Relaxed surfaces of NaCd3O4 (Pm-3m)

Miller indices refer to the conventional cell with roughly a = 4.7 Å. A slab's termination, or an adsorbate's site, needn't be the most stable one. Unless it was free, the lattice is the bulk crystal's, which may come from another functional.

A (100) slab (9 Cd, 3 Na and 12 O atoms, net moment 2.2 μB), relaxed in r2SCAN with the first 8 atoms held:
24
Lattice="4.6411 0 0 0 4.6411 0 0 0 26.4226" pbc="T T F"
Na 0 0 12.051
O 2.321 0 12.051
O 0 2.321 12.051
Cd 2.321 2.321 12.051
O 0 0 14.372
Cd 2.321 0 14.372
Cd 0 2.321 14.372
O 2.321 2.321 14.372
Na 0 0 7.353
Cd 2.321 2.321 7.417
O 2.321 0 7.504
O 0 2.321 7.504
O 0 0 9.742
Cd 2.321 0 9.743
Cd 0 2.321 9.743
O 2.321 2.321 9.763
Na 0 0 16.711
O 2.321 0 16.682
O 0 2.321 16.682
Cd 2.321 2.321 16.708
Cd 2.321 0 19.007
Cd 0 2.321 19.007
O 2.321 2.321 19.046
O 0 0 19.166

A (310) slab (21 Cd, 7 Na and 28 O atoms, net moment 6 μB), relaxed in r2SCAN with the first 24 atoms held:
56
Lattice="4.6411 0 0 0 14.6763 0 0 0 24.3596" pbc="T T F"
Na 0 5.871 10.345
O 2.321 5.871 10.345
Cd 0 13.209 10.345
O 2.321 13.209 10.345
O 0 3.669 11.079
Cd 2.321 3.669 11.079
O 0 11.007 11.079
Cd 2.321 11.007 11.079
Na 0 1.468 11.813
O 2.321 1.468 11.813
Cd 0 8.806 11.813
O 2.321 8.806 11.813
O 0 6.604 12.547
Cd 2.321 6.604 12.547
O 0 13.942 12.547
Cd 2.321 13.942 12.547
Cd 0 4.403 13.281
O 2.321 4.403 13.281
Na 0 11.741 13.281
O 2.321 11.741 13.281
O 0 2.201 14.014
Cd 2.321 2.201 14.014
O 0 9.54 14.014
Cd 2.321 9.54 14.014
Na 0 14.48 7.324
O 2.321 7.055 7.425
Cd 0 7.045 7.526
O 2.321 14.338 7.52
O 0 4.884 7.992
Cd 2.321 12.329 8.149
Cd 2.321 5.005 8.166
O 0 12.422 8.236
Cd 0 2.903 8.924
O 2.321 2.918 8.874
Na 0 10.258 8.852
O 2.321 10.339 8.951
Cd 2.321 0.707 9.513
O 0 0.776 9.473
O 0 8.075 9.503
Cd 2.321 8.082 9.502
Cd 0 14.664 14.814
O 2.321 7.25 14.918
Na 0 7.339 14.87
O 2.321 14.63 14.852
O 0 5.1 15.372
Cd 2.321 12.468 15.448
Cd 2.321 5.13 15.507
O 0 12.459 15.577
O 2.321 3.05 16.131
Cd 0 10.385 16.202
O 2.321 10.385 16.199
Na 0 3.024 16.274
O 0 0.804 16.899
Cd 2.321 0.999 16.91
Cd 2.321 8.263 16.91
O 0 8.434 17.078
